Relaxed structures from a DFT study of interstitial H in amorphous In-Zn oxide (In:Zn = 1:5)

They can include metastable forms and reference structures, such as a clean host or a free molecule. Learned potentials proposed many of the starting structures, and made any amorphous part.

A periodic cell (HIn12O78Zn60, charge +1), relaxed in r2SCAN:
151
Lattice="12.3083 0 0 0 12.3083 0 0 0 12.3083" pbc="T T T"
O 2.91 5.017 0.086
O 5.686 7.108 0.061
O 1.378 9.632 0.059
O 0.422 0.322 0.191
O 11.163 3.196 0.206
Zn 7.592 6.338 0.201
Zn 5.771 12.213 0.269
Zn 6.353 2.989 0.432
Zn 8.396 11.36 0.427
O 9.634 5.649 0.558
Zn 9.495 2.058 0.683
O 0.398 6.604 0.881
O 3.224 8.086 1.012
Zn 11.289 11.707 1.144
O 3.084 1.44 1.172
H 10.095 7.237 1.234
Zn 3.016 10.065 1.176
O 4.932 3.926 1.34
O 4.759 10.873 1.343
Zn 3.058 3.39 1.35
O 10.302 8.197 1.375
In 0.211 8.595 1.513
O 7.912 2.853 1.581
In 11.758 4.869 1.63
In 2.334 6.25 1.672
Zn 1.426 0.573 1.825
Zn 4.974 7.688 1.762
O 10.247 0.814 2.046
Zn 8.684 4.566 1.979
O 6.094 0.664 2.186
O 8.277 10.707 2.24
O 1.556 4.271 2.321
O 7.297 5.878 2.403
O 11.679 10.271 2.419
Zn 6.364 10.626 2.504
O 2.407 11.285 2.629
In 4.171 0.187 2.76
O 10.309 3.869 2.813
Zn 5.528 4.907 2.877
Zn 9.808 9.562 2.89
O 4.095 6.288 2.977
O 6.131 8.664 2.953
Zn 6.936 2.139 3.147
Zn 7.662 7.537 3.181
Zn 11.118 2.076 3.258
O 1.419 8.183 3.256
Zn 9.019 12.224 3.256
O 0.409 0.928 3.471
O 12.031 5.683 3.748
Zn 2.071 9.95 4.017
Zn 11.98 11.399 4.011
O 5.822 3.435 4.172
Zn 1.328 4.52 4.255
O 8.943 8.367 4.319
O 8.082 1.117 4.401
Zn 3.125 7.199 4.379
O 10.131 11.072 4.42
O 5.612 11.176 4.435
Zn 10.638 4.638 4.601
Zn 0.313 7.272 4.629
Zn 5.463 9.203 4.673
O 3.6 0.911 4.775
O 3.507 9 4.919
O 10.901 2.689 5.118
In 1.552 1.021 5.274
O 1.151 11.186 5.31
O 1.992 6.04 5.38
Zn 7.062 12.162 5.44
Zn 4.664 2.433 5.529
O 1.493 3.111 5.526
Zn 9.216 2.023 5.68
Zn 8.533 7.1 5.726
Zn 6.394 4.344 5.804
O 11.797 8.613 5.752
Zn 4.476 11.848 5.934
O 10.046 5.799 6.007
In 9.81 9.747 5.961
O 7.973 3.364 6.415
O 7.192 5.967 6.412
O 5.812 1.079 6.526
O 5.731 8.637 6.489
Zn 12.166 2.859 6.583
O 7.996 10.88 6.581
O 4.56 3.997 6.728
Zn 0.585 9.985 6.795
Zn 2.917 5.121 6.854
Zn 3.765 8.859 6.864
Zn 11.046 7.253 6.97
O 9.278 8.146 7.323
O 0.891 1.26 7.395
Zn 5.852 6.923 7.379
O 11.125 10.786 7.401
O 9.257 1.322 7.517
In 9.044 4.717 7.514
Zn 6.485 10.058 7.56
Zn 7.294 1.937 7.697
O 3.722 6.904 7.656
O 4.587 11.017 7.696
O 2.168 9.396 7.829
Zn 9.279 11.79 7.801
O 10.953 3.698 7.857
O 0.092 6.814 8.167
Zn 5.092 0.507 8.448
O 1.833 4.299 8.369
Zn 1.88 7.527 8.35
Zn 12.276 4.913 8.475
Zn 0.034 12.285 8.528
Zn 1.996 2.339 8.627
Zn 4.747 3.619 8.708
O 3.846 1.843 9.038
Zn 10.207 2.226 8.968
O 6.625 3.263 9.015
O 6.894 0.467 9.135
O 6.426 6.731 9.243
Zn 3.254 10.399 9.239
In 8.503 7.77 9.315
O 7.054 9.395 9.264
Zn 11.058 9.919 9.296
O 9.044 5.679 9.364
O 9.42 11.034 9.54
Zn 4.405 6.86 9.563
O 0.43 10.781 9.606
Zn 7.1 4.947 9.831
O 11.454 1.116 9.943
O 4.174 4.984 10.034
Zn 7.53 11.183 9.978
Zn 12.095 7.072 10.244
O 10.602 8.261 10.175
O 4.135 8.754 10.237
O 9.062 3.019 10.289
O 1.786 7.025 10.284
Zn 7.382 1.899 10.471
In 2.038 4.824 10.528
O 12.065 5.1 10.467
O 1.793 2.61 10.728
O 3.05 11.678 10.696
Zn 10.164 12.288 10.829
In 10.107 4.584 11.103
In 6.11 8.788 11.125
In 3.482 1.357 11.179
Zn 1.177 11.262 11.282
Zn 0.066 2.029 11.492
O 8.119 7.966 11.453
Zn 2.619 8.3 11.462
O 5.57 1.567 11.605
O 6.857 4.675 11.72
O 6.784 10.738 11.742
O 8.588 0.769 11.788
Zn 9.772 8.908 11.872
Zn 4.896 5.227 11.977
O 10.203 10.767 12.156

A periodic cell (HIn12O78Zn60, charge +1), relaxed in HSE06:
151
Lattice="12.3083 0 0 0 12.3083 0 0 0 12.3083" pbc="T T T"
O 5.659 7.158 0.034
O 2.906 5.021 0.073
O 1.385 9.623 0.088
O 0.413 0.305 0.233
O 11.145 3.182 0.198
Zn 7.557 6.374 0.262
Zn 5.744 12.247 0.295
Zn 6.349 3.015 0.395
Zn 8.412 11.462 0.442
O 9.697 5.615 0.577
Zn 9.516 2.072 0.762
O 0.377 6.602 0.936
O 3.213 8.071 1.026
O 3.094 1.432 1.19
H 10.096 7.239 1.22
Zn 3.017 10.046 1.204
Zn 11.278 11.684 1.181
Zn 3.049 3.385 1.339
O 4.921 3.938 1.294
O 10.301 8.195 1.349
O 4.776 10.84 1.338
In 0.2 8.596 1.525
O 7.897 2.866 1.561
In 2.315 6.232 1.647
In 11.712 4.888 1.671
Zn 1.451 0.555 1.848
Zn 4.965 7.659 1.775
Zn 8.672 4.58 1.983
O 10.228 0.794 2.087
O 6.082 0.662 2.173
O 8.27 10.719 2.229
O 1.524 4.271 2.3
O 7.262 5.877 2.336
O 11.64 10.239 2.439
Zn 6.377 10.528 2.463
O 2.444 11.28 2.659
In 4.21 0.14 2.809
O 10.285 3.862 2.845
Zn 5.524 4.88 2.851
O 4.061 6.247 2.942
Zn 9.723 9.462 2.907
O 6.082 8.632 3.009
Zn 6.933 2.127 3.117
Zn 11.113 2.066 3.293
O 1.386 8.175 3.261
Zn 9.01 12.19 3.305
O 0.389 0.89 3.485
Zn 7.411 7.334 3.561
O 11.992 5.643 3.81
Zn 2.036 9.93 4.018
Zn 11.923 11.368 4.028
O 5.838 3.416 4.153
Zn 1.334 4.495 4.241
Zn 3.122 7.178 4.343
O 8.071 1.136 4.413
O 8.936 8.28 4.37
O 10.087 11.017 4.445
O 5.577 11.226 4.428
Zn 0.319 7.242 4.639
Zn 10.608 4.625 4.673
Zn 5.399 9.269 4.685
O 3.612 0.922 4.793
O 3.463 8.972 4.909
O 10.866 2.679 5.146
In 1.574 0.96 5.248
O 1.115 11.155 5.304
O 2.009 6.004 5.354
Zn 7.058 12.165 5.445
Zn 4.694 2.471 5.524
O 1.512 3.042 5.469
O 6.806 6.319 5.46
Zn 9.133 2.121 5.679
Zn 6.439 4.434 5.732
Zn 8.584 6.934 5.848
O 11.76 8.537 5.779
In 9.739 9.66 5.942
Zn 4.494 11.899 5.978
O 10.004 5.653 6.219
O 5.833 1.119 6.532
Zn 12.222 2.789 6.527
O 7.977 3.55 6.52
O 5.653 8.771 6.52
O 7.975 10.876 6.589
O 4.633 4.056 6.722
Zn 2.969 5.16 6.843
Zn 3.703 8.875 6.849
Zn 0.531 9.94 6.774
Zn 11.017 7.213 7.026
Zn 5.855 6.94 7.064
O 9.226 8.095 7.346
O 0.96 1.207 7.395
O 11.073 10.722 7.371
O 9.235 1.364 7.488
O 3.705 6.939 7.619
Zn 6.463 10.1 7.623
Zn 7.274 1.979 7.697
O 4.573 11.101 7.748
Zn 9.309 11.805 7.725
O 2.142 9.425 7.837
O 11.169 3.587 7.911
In 9.252 4.453 7.852
O 0.107 6.811 8.184
O 1.928 4.308 8.377
Zn 1.886 7.562 8.393
Zn 5.109 0.559 8.492
Zn 0.074 4.918 8.497
Zn 2.017 2.346 8.631
Zn 0.162 12.241 8.562
Zn 4.754 3.659 8.714
Zn 10.366 2.063 8.93
O 6.506 6.64 8.872
O 6.917 0.474 9.128
O 3.86 1.887 9.061
O 6.617 3.251 9.066
Zn 3.271 10.427 9.238
In 8.462 7.771 9.324
O 7.037 9.398 9.319
Zn 11.013 9.925 9.27
Zn 4.548 6.916 9.439
O 9.08 5.74 9.458
O 9.428 11.108 9.504
O 0.405 10.733 9.635
Zn 7.088 4.979 9.809
O 11.556 1.057 9.985
O 9.155 3.154 9.951
O 4.23 5.075 10.026
Zn 7.563 11.203 9.982
Zn 12.072 7.075 10.243
O 10.576 8.277 10.175
O 4.178 8.764 10.235
O 1.773 7.045 10.303
Zn 7.443 1.915 10.423
In 2.086 4.864 10.515
O 12.088 5.106 10.475
O 1.818 2.637 10.748
O 3.015 11.714 10.686
Zn 10.211 12.269 10.84
In 10.14 4.575 11.116
In 3.48 1.372 11.191
In 6.104 8.888 11.206
Zn 1.164 11.244 11.306
Zn 0.111 2.029 11.537
O 8.078 7.973 11.456
Zn 2.656 8.289 11.466
O 5.556 1.574 11.597
O 8.654 0.878 11.739
O 6.887 4.716 11.694
O 6.813 10.809 11.76
Zn 9.75 8.915 11.87
Zn 4.898 5.26 11.969
O 10.173 10.787 12.164

A periodic cell (HIn12O78Zn60, charge +1), relaxed in r2SCAN:
151
Lattice="12.3083 0 0 0 12.3083 0 0 0 12.3083" pbc="T T T"
O 10.924 2.855 0.002
Zn 9.757 8.639 0.022
O 0.476 0.244 0.132
O 2.869 4.961 0.118
O 5.676 6.957 0.05
Zn 7.62 6.356 0.272
Zn 8.216 11.173 0.265
O 9.508 5.531 0.428
Zn 9.354 1.931 0.65
O 0.321 6.919 0.829
Zn 5.973 2.179 0.944
O 3.255 8.04 1.05
Zn 11.207 11.75 1.001
O 3.065 1.464 1.13
Zn 3.196 10.011 1.236
O 4.995 3.824 1.302
O 4.853 10.966 1.332
O 7.807 2.78 1.527
Zn 3.072 3.403 1.462
In 0.532 8.87 1.529
In 2.255 6.216 1.661
Zn 1.406 0.572 1.79
Zn 5.058 7.609 1.762
In 11.016 6.022 1.857
O 9.846 7.954 1.854
O 10.297 0.857 2.029
Zn 8.58 4.448 1.99
O 8.278 10.787 2.152
O 11.704 10.356 2.311
O 7.339 5.895 2.358
O 5.992 0.956 2.468
O 1.779 4.354 2.493
Zn 6.394 10.617 2.507
O 2.446 11.267 2.594
In 4.139 0.238 2.716
O 10.313 4.12 2.753
Zn 5.565 4.914 2.827
O 4.141 6.269 2.941
Zn 7.981 7.643 2.913
O 6.259 8.632 2.885
Zn 9.853 9.622 2.932
Zn 11.182 2.284 3.075
Zn 9.054 12.266 3.198
O 1.52 8.296 3.296
O 0.433 1.024 3.422
Zn 7.033 2.292 3.407
O 11.998 5.937 3.734
Zn 12.009 11.49 3.955
Zn 2.208 10.028 4.115
O 5.89 3.61 4.272
Zn 1.328 4.602 4.282
Zn 3.19 7.194 4.312
O 10.172 11.065 4.33
O 8.198 1.137 4.431
O 5.721 11.101 4.441
O 8.861 8.492 4.463
Zn 10.7 4.713 4.586
Zn 0.427 7.415 4.695
Zn 5.617 9.093 4.65
O 3.614 0.932 4.777
O 3.632 8.981 4.902
O 10.933 2.777 5.025
In 1.559 1.102 5.253
O 1.187 11.257 5.26
O 1.965 6.141 5.365
Zn 7.133 12.168 5.411
Zn 4.708 2.467 5.5
O 1.487 3.197 5.566
Zn 9.291 2.097 5.707
Zn 8.583 7.156 5.746
O 11.875 8.705 5.812
Zn 4.53 11.833 5.862
Zn 6.369 4.479 5.977
O 10.137 5.867 5.999
In 9.888 9.795 5.963
O 7.987 3.412 6.442
O 5.845 1.092 6.476
O 5.745 8.569 6.509
Zn 12.144 2.902 6.572
O 7.346 6.017 6.627
O 8.067 10.91 6.574
O 4.521 4.016 6.727
Zn 2.842 5.136 6.85
Zn 3.752 8.652 6.831
Zn 0.621 10.109 6.828
Zn 11.152 7.299 6.972
O 11.194 11.036 7.212
O 0.84 1.268 7.347
O 9.423 8.193 7.379
Zn 6.519 10.105 7.437
O 9.217 1.309 7.501
In 9.102 4.802 7.481
O 4.67 11.013 7.647
Zn 7.298 1.931 7.674
O 3.458 6.875 7.698
Zn 6.361 7.258 7.723
O 2.204 9.44 7.81
Zn 9.407 11.776 7.8
O 10.956 3.718 7.877
Zn 5.089 0.512 8.392
O 1.778 4.293 8.376
O 12.303 6.878 8.368
Zn 12.211 12.263 8.442
Zn 12.245 4.971 8.538
Zn 1.759 7.624 8.451
Zn 1.938 2.334 8.55
Zn 4.674 3.569 8.667
Zn 10.11 2.266 8.943
O 3.776 1.782 8.981
O 6.512 3.143 9.029
O 7.163 9.108 9.032
O 6.874 0.323 9.105
Zn 3.432 10.316 9.159
O 9.086 5.72 9.37
Zn 4.268 6.614 9.426
In 8.958 7.867 9.424
O 6.261 6.558 9.47
O 9.446 10.896 9.51
O 0.481 10.859 9.647
Zn 7.247 4.796 9.753
Zn 7.513 10.955 9.784
O 11.306 1.05 9.852
O 4.116 4.783 10.104
O 4.177 8.686 10.136
Zn 11.157 10.075 10.146
O 8.858 3.07 10.175
O 1.866 6.963 10.368
Zn 7.218 1.765 10.463
In 1.999 4.729 10.563
O 12.098 5.035 10.553
Zn 12.215 7.007 10.594
O 10.768 8.24 10.611
Zn 9.933 0.055 10.746
O 1.698 2.522 10.659
O 3.411 11.629 10.748
In 6.168 8.412 10.867
In 3.436 1.457 11.135
In 10.163 4.401 11.11
Zn 1.425 11.319 11.228
Zn 12.296 1.9 11.418
O 8.177 7.905 11.441
Zn 2.789 8.252 11.46
O 6.701 10.452 11.503
O 5.487 1.306 11.588
O 6.92 4.67 11.686
O 8.416 0.655 11.755
Zn 5.213 11.624 11.825
Zn 4.883 5.082 11.998
O 10.166 10.632 12.092
H 7.266 3.902 12.165
O 1.638 9.714 12.283

A periodic cell (HIn12O78Zn60, charge +1), relaxed in HSE06:
151
Lattice="12.3083 0 0 0 12.3083 0 0 0 12.3083" pbc="T T T"
O 10.937 2.839 0.019
O 5.658 6.972 0.035
Zn 9.759 8.616 0.004
O 0.47 0.234 0.138
O 2.85 4.955 0.106
Zn 7.611 6.362 0.269
Zn 8.23 11.174 0.266
O 9.534 5.538 0.423
Zn 9.353 1.927 0.668
Zn 5.961 2.19 0.949
O 0.337 6.92 0.906
Zn 11.206 11.728 1.003
O 3.062 1.46 1.132
O 3.23 8.035 1.068
Zn 3.202 10.016 1.238
O 4.986 3.835 1.292
O 4.851 10.975 1.342
O 7.803 2.793 1.529
Zn 3.068 3.397 1.452
In 0.57 8.864 1.559
In 2.261 6.193 1.652
Zn 1.407 0.565 1.789
Zn 5.049 7.603 1.756
O 9.837 7.945 1.847
In 11.015 6.036 1.877
O 10.3 0.847 2.034
Zn 8.587 4.463 1.971
O 8.275 10.787 2.154
O 7.337 5.904 2.341
O 11.713 10.336 2.308
O 5.968 0.969 2.469
O 1.799 4.355 2.501
Zn 6.392 10.613 2.514
O 2.459 11.271 2.602
In 4.13 0.247 2.706
O 10.311 4.142 2.75
Zn 5.561 4.912 2.822
O 4.133 6.268 2.935
Zn 7.972 7.653 2.91
O 6.247 8.631 2.883
Zn 9.856 9.613 2.929
Zn 11.181 2.285 3.072
Zn 9.067 12.252 3.206
O 1.525 8.323 3.334
O 0.435 1.016 3.425
Zn 7.034 2.28 3.403
O 11.998 5.933 3.748
Zn 12.013 11.484 3.949
Zn 2.222 10.042 4.131
O 5.888 3.603 4.265
Zn 1.349 4.603 4.29
Zn 3.181 7.21 4.296
O 10.182 11.049 4.331
O 8.198 1.127 4.428
O 8.861 8.489 4.462
O 5.737 11.1 4.45
Zn 10.697 4.716 4.587
Zn 0.433 7.408 4.703
Zn 5.62 9.101 4.654
O 3.61 0.926 4.773
O 3.643 8.986 4.91
O 10.915 2.779 5.012
In 1.564 1.093 5.244
O 1.188 11.263 5.265
O 1.987 6.139 5.37
Zn 7.141 12.164 5.421
Zn 4.707 2.463 5.498
O 1.475 3.17 5.548
Zn 9.28 2.094 5.707
Zn 8.588 7.167 5.762
O 11.867 8.694 5.821
Zn 4.544 11.836 5.858
Zn 6.373 4.463 5.965
O 10.131 5.874 6.001
In 9.891 9.793 5.959
O 7.992 3.415 6.45
O 5.846 1.091 6.479
Zn 12.132 2.866 6.55
O 5.755 8.563 6.509
O 7.336 6.009 6.597
O 8.075 10.901 6.574
O 4.531 4.007 6.734
Zn 3.76 8.672 6.833
Zn 0.612 10.105 6.822
Zn 2.871 5.15 6.858
Zn 11.133 7.308 6.989
O 11.185 11.033 7.21
O 0.848 1.26 7.341
O 9.415 8.207 7.385
Zn 6.537 10.078 7.445
O 9.218 1.316 7.502
In 9.104 4.808 7.462
O 4.675 11.008 7.647
Zn 7.302 1.937 7.685
O 3.5 6.883 7.703
Zn 6.299 7.194 7.685
O 10.954 3.724 7.843
O 2.203 9.439 7.812
Zn 9.401 11.779 7.788
O 0.021 6.854 8.337
Zn 5.097 0.505 8.387
O 1.794 4.29 8.377
Zn 1.785 7.616 8.437
Zn 12.199 12.265 8.447
Zn 1.951 2.331 8.539
Zn 12.257 4.942 8.521
Zn 4.687 3.565 8.681
Zn 10.115 2.289 8.929
O 3.784 1.778 8.983
O 6.527 3.154 9.043
O 6.874 0.333 9.114
O 7.171 9.135 9.061
Zn 3.438 10.315 9.162
O 9.065 5.729 9.327
In 8.914 7.852 9.414
Zn 4.261 6.631 9.462
O 6.257 6.579 9.461
O 9.444 10.948 9.517
O 0.456 10.859 9.656
O 11.31 1.076 9.847
Zn 7.262 4.809 9.764
Zn 7.519 10.971 9.811
O 4.11 4.79 10.106
Zn 11.121 10.08 10.143
O 8.886 3.09 10.186
O 4.17 8.69 10.162
O 1.856 6.96 10.359
Zn 7.216 1.771 10.467
O 12.09 5.027 10.532
Zn 12.186 7.002 10.472
In 1.997 4.728 10.555
O 10.739 8.232 10.566
Zn 9.931 0.094 10.741
O 1.715 2.522 10.665
O 3.401 11.636 10.753
In 6.167 8.424 10.866
In 3.436 1.448 11.123
In 10.188 4.38 11.144
Zn 1.411 11.304 11.23
Zn 0 1.889 11.42
O 8.165 7.898 11.435
Zn 2.766 8.243 11.474
O 6.696 10.454 11.518
O 5.471 1.313 11.593
O 6.925 4.677 11.694
O 8.418 0.664 11.763
Zn 5.213 11.633 11.838
Zn 4.878 5.086 11.995
O 10.161 10.619 12.089
H 7.27 3.917 12.177
O 1.639 9.714 12.304

A periodic cell (HIn12O78Zn60, charge -1), relaxed in r2SCAN:
151
Lattice="12.3083 0 0 0 12.3083 0 0 0 12.3083" pbc="T T T"
O 5.569 7.037 0.039
Zn 9.81 8.285 0.039
O 2.824 4.994 0.086
Zn 6.197 0.009 0.236
O 0.404 0.257 0.157
Zn 7.476 6.217 0.227
Zn 8.523 10.933 0.26
O 9.584 5.564 0.384
Zn 6.322 2.901 0.58
Zn 9.396 1.903 0.834
O 3.028 1.472 1.017
O 0.386 6.939 0.969
Zn 3.259 10.175 1.011
Zn 11.208 11.654 0.997
O 3.15 8.101 1.093
O 4.927 11.001 1.299
Zn 3.056 3.384 1.426
O 4.92 3.966 1.357
In 0.688 8.902 1.609
O 7.93 2.858 1.671
In 2.295 6.196 1.713
Zn 1.397 0.536 1.796
Zn 4.98 7.679 1.77
In 11.103 5.991 1.915
O 6.1 0.93 2.047
Zn 8.662 4.557 1.959
O 9.864 7.841 1.961
O 10.372 0.78 2.121
O 8.311 10.674 2.199
O 7.322 5.915 2.33
O 11.754 10.322 2.374
In 4.195 0.347 2.519
O 1.807 4.338 2.523
Zn 6.409 10.574 2.505
O 2.492 11.277 2.524
O 10.382 4.132 2.753
Zn 5.556 4.997 2.866
Zn 7.984 7.647 2.916
O 6.238 8.621 2.894
O 4.122 6.347 3.009
Zn 9.914 9.56 2.955
Zn 11.27 2.261 3.104
Zn 9.034 12.191 3.203
Zn 6.951 2.187 3.257
O 1.539 8.31 3.435
O 0.504 1.019 3.469
O 12.039 5.885 3.855
Zn 11.975 11.529 3.967
Zn 2.256 10.097 4.088
O 5.896 3.567 4.172
Zn 1.367 4.579 4.335
O 8.091 1.06 4.373
O 3.665 1.212 4.353
Zn 3.177 7.288 4.403
O 10.159 11.028 4.353
O 8.781 8.49 4.519
O 5.69 11.162 4.451
Zn 10.649 4.715 4.634
Zn 5.642 9.149 4.66
Zn 0.417 7.406 4.782
O 10.903 2.764 4.994
O 3.665 9.075 4.952
O 1.119 11.204 5.236
In 1.734 1.003 5.3
Zn 4.638 2.526 5.39
O 2.008 6.141 5.432
Zn 7.105 12.125 5.485
Zn 9.246 2.037 5.573
O 1.522 3.122 5.564
Zn 4.418 11.961 5.723
Zn 8.379 7.21 5.838
Zn 6.383 4.388 5.864
O 11.802 8.668 5.878
O 9.965 5.88 5.99
In 9.845 9.773 5.99
O 7.995 3.369 6.319
O 5.78 1.101 6.43
H 3.069 0.028 6.548
Zn 12.153 2.797 6.489
O 5.867 8.57 6.473
O 7.194 5.949 6.626
O 8.069 10.901 6.645
O 4.521 4.034 6.664
Zn 0.57 10.104 6.84
Zn 2.903 5.181 6.884
Zn 3.877 9.033 6.897
Zn 11.016 7.256 7.002
O 11.126 11.017 7.23
O 0.789 1.258 7.392
O 9.214 1.295 7.387
O 9.301 8.152 7.44
In 8.966 4.768 7.473
Zn 5.809 6.952 7.504
Zn 7.283 1.928 7.592
Zn 6.615 9.978 7.578
O 10.934 3.783 7.71
O 3.715 6.96 7.688
O 2.188 9.466 7.834
O 4.789 10.826 7.815
Zn 9.391 11.777 7.863
O 0.083 6.813 8.197
Zn 5.014 0.436 8.282
Zn 1.842 7.626 8.34
O 1.837 4.283 8.359
Zn 12.287 4.898 8.439
Zn 12.176 12.219 8.495
Zn 1.957 2.28 8.574
Zn 4.68 3.615 8.626
Zn 10.257 2.271 8.688
O 6.605 3.415 8.821
O 3.848 1.836 8.968
O 6.808 0.537 9.087
O 7.256 9.367 9.288
Zn 3.424 10.372 9.257
O 8.998 5.568 9.414
O 6.333 6.819 9.39
In 8.681 7.746 9.445
Zn 4.271 6.808 9.612
O 0.253 10.744 9.662
O 9.412 11.357 9.732
O 11.405 1.196 9.813
Zn 7.008 5.036 9.836
Zn 7.463 11.238 9.923
O 4.135 4.912 10.04
O 8.992 2.693 10.174
Zn 7.074 2.116 10.3
O 1.806 6.992 10.28
Zn 12.101 7.013 10.268
O 4.14 8.729 10.269
Zn 10.877 10.153 10.307
O 12.034 5.015 10.443
In 1.983 4.747 10.525
O 10.603 8.158 10.468
O 3.096 11.715 10.615
Zn 9.699 0.76 10.695
O 1.771 2.547 10.666
In 6.154 8.657 11.026
In 3.521 1.375 11.119
In 10.088 4.325 11.076
Zn 1.244 11.344 11.154
Zn 0.052 1.935 11.421
O 8.084 7.828 11.543
Zn 2.646 8.243 11.487
O 5.588 1.627 11.554
O 6.821 4.539 11.687
O 6.792 10.628 11.673
Zn 4.838 5.149 11.979
O 8.383 0.559 12.092
O 10.306 10.269 12.247
O 10.9 2.816 12.303
O 1.616 9.778 12.266

A periodic cell (HIn12O78Zn60, charge -1), relaxed in HSE06:
151
Lattice="12.3083 0 0 0 12.3083 0 0 0 12.3083" pbc="T T T"
O 5.564 7.043 0.027
Zn 9.799 8.282 0.032
O 2.812 4.999 0.074
Zn 6.178 0.007 0.225
O 0.4 0.25 0.16
Zn 7.46 6.209 0.218
Zn 8.512 10.945 0.27
O 9.61 5.56 0.373
Zn 6.295 2.873 0.615
Zn 9.379 1.893 0.842
O 3.017 1.479 1.011
O 0.396 6.945 1.003
Zn 3.273 10.175 1.027
Zn 11.209 11.643 1
O 3.154 8.101 1.104
O 4.936 11.023 1.315
Zn 3.047 3.392 1.413
O 4.908 3.978 1.352
In 0.708 8.901 1.618
O 7.93 2.866 1.679
In 2.306 6.192 1.697
Zn 1.398 0.532 1.793
Zn 4.989 7.662 1.768
Zn 8.671 4.562 1.933
In 11.107 6 1.92
O 6.063 0.997 2.018
O 9.864 7.833 1.955
O 10.369 0.777 2.121
O 8.307 10.68 2.205
O 7.325 5.917 2.315
O 11.763 10.308 2.367
In 4.188 0.372 2.498
O 1.814 4.356 2.517
Zn 6.407 10.558 2.517
O 2.509 11.286 2.526
O 10.387 4.154 2.744
Zn 5.56 4.99 2.864
Zn 7.983 7.646 2.917
O 6.234 8.614 2.905
O 4.119 6.343 3.003
Zn 9.917 9.552 2.952
Zn 11.267 2.257 3.107
Zn 9.053 12.181 3.217
Zn 6.963 2.186 3.266
O 1.544 8.329 3.441
O 0.504 1.012 3.468
O 12.036 5.89 3.854
Zn 11.985 11.518 3.962
Zn 2.268 10.104 4.092
O 5.908 3.574 4.182
O 3.667 1.214 4.339
Zn 1.381 4.584 4.33
O 8.097 1.053 4.376
Zn 3.176 7.294 4.39
O 10.172 11.011 4.355
O 5.709 11.161 4.45
O 8.793 8.482 4.52
Zn 10.651 4.722 4.628
Zn 5.637 9.157 4.671
Zn 0.426 7.407 4.773
O 10.886 2.769 4.984
O 3.667 9.075 4.962
O 1.128 11.209 5.235
In 1.739 1.001 5.289
Zn 4.642 2.531 5.381
O 2.019 6.14 5.426
O 1.51 3.104 5.539
Zn 7.115 12.121 5.494
Zn 9.236 2.042 5.584
Zn 4.43 11.987 5.698
Zn 6.385 4.383 5.886
Zn 8.399 7.214 5.854
O 11.801 8.662 5.875
O 9.974 5.884 5.996
In 9.85 9.769 5.988
O 8.004 3.378 6.345
O 5.786 1.1 6.43
H 3.067 0.036 6.535
Zn 12.147 2.78 6.473
O 5.867 8.571 6.479
O 7.201 5.951 6.62
O 8.076 10.888 6.645
O 4.52 4.032 6.668
Zn 0.57 10.1 6.829
Zn 2.912 5.194 6.89
Zn 3.875 9.041 6.905
Zn 11.019 7.268 7.012
O 11.121 11.007 7.229
O 0.79 1.255 7.382
O 9.211 1.291 7.39
O 9.307 8.159 7.45
In 8.979 4.783 7.465
Zn 5.82 6.954 7.503
Zn 7.287 1.932 7.61
Zn 6.618 9.969 7.585
O 10.939 3.787 7.697
O 3.714 6.962 7.697
O 2.183 9.466 7.842
O 4.789 10.823 7.831
Zn 9.389 11.771 7.859
O 0.085 6.809 8.201
Zn 5.021 0.434 8.279
O 1.837 4.283 8.361
Zn 12.288 4.895 8.445
Zn 1.843 7.631 8.358
Zn 12.161 12.223 8.498
Zn 1.954 2.28 8.566
Zn 4.67 3.605 8.631
Zn 10.249 2.287 8.679
O 6.59 3.411 8.829
O 3.839 1.825 8.967
O 6.808 0.533 9.096
O 7.266 9.358 9.294
Zn 3.434 10.372 9.269
O 8.997 5.574 9.395
O 6.327 6.812 9.388
In 8.686 7.742 9.446
Zn 4.278 6.804 9.61
O 0.239 10.757 9.675
O 9.408 11.369 9.732
O 11.394 1.209 9.799
Zn 7.019 5.029 9.836
Zn 7.467 11.234 9.941
O 4.124 4.909 10.041
O 8.988 2.715 10.164
Zn 7.057 2.12 10.305
O 1.802 6.989 10.29
Zn 12.092 7.003 10.257
O 4.147 8.727 10.283
Zn 10.864 10.157 10.311
O 12.029 5.007 10.444
In 1.985 4.747 10.519
O 10.597 8.157 10.461
O 3.092 11.721 10.623
Zn 9.683 0.78 10.679
O 1.774 2.551 10.67
In 6.162 8.648 11.015
In 3.509 1.374 11.109
In 10.095 4.314 11.084
Zn 1.246 11.328 11.163
Zn 0.048 1.92 11.412
O 5.562 1.625 11.548
O 8.079 7.812 11.53
Zn 2.651 8.238 11.495
O 6.819 4.527 11.685
O 6.783 10.613 11.679
Zn 4.843 5.139 11.97
O 8.369 0.563 12.082
O 10.882 2.791 12.285
O 1.628 9.771 12.284
O 10.288 10.268 12.251
